Relaxed surfaces of MgCO3 (R-3c)

Miller indices refer to the conventional cell with roughly a = 4.6 Å, c = 14.9 Å. A slab's termination, or an adsorbate's site, needn't be the most stable one. Unless it was free, the lattice is the bulk crystal's, which may come from another functional.

A (10-14) slab (8 C, 8 Mg and 24 O atoms), relaxed in r2SCAN+rVV10:
40
Lattice="4.6261 0 0 0 7.283 0 0 0 24.0019" pbc="T T F"
O 0.713 3.069 7.173
O 3.914 6.71 7.173
C 4.586 0.25 7.844
O 1.262 0.261 7.796
C 0.04 3.891 7.844
O 3.364 3.902 7.796
Mg 2.278 2.099 8.012
Mg 2.348 5.74 8.012
O 3.992 1.115 8.627
O 0.634 4.757 8.627
O 1.657 2.4 9.925
O 2.969 6.041 9.925
Mg 4.607 1.385 10.61
O 3.596 3.221 10.63
Mg 0.019 5.027 10.61
O 1.03 6.862 10.63
C 2.313 3.225 10.662
C 2.314 6.866 10.662
O 2.944 0.406 11.414
O 1.682 4.048 11.414
O 0.631 1.703 12.588
O 3.995 5.344 12.588
C 0 2.526 13.339
C 0 6.168 13.339
Mg 2.294 0.724 13.392
O 3.343 2.53 13.372
Mg 2.332 4.366 13.392
O 1.283 6.172 13.372
O 0.656 3.351 14.077
O 3.97 6.993 14.077
O 1.679 0.994 15.375
O 2.947 4.636 15.375
Mg 4.591 0.01 15.99
Mg 0.035 3.652 15.99
O 3.575 1.849 16.206
C 2.273 1.859 16.158
O 1.051 5.49 16.206
C 2.353 5.501 16.158
O 1.6 2.682 16.829
O 3.026 6.323 16.829
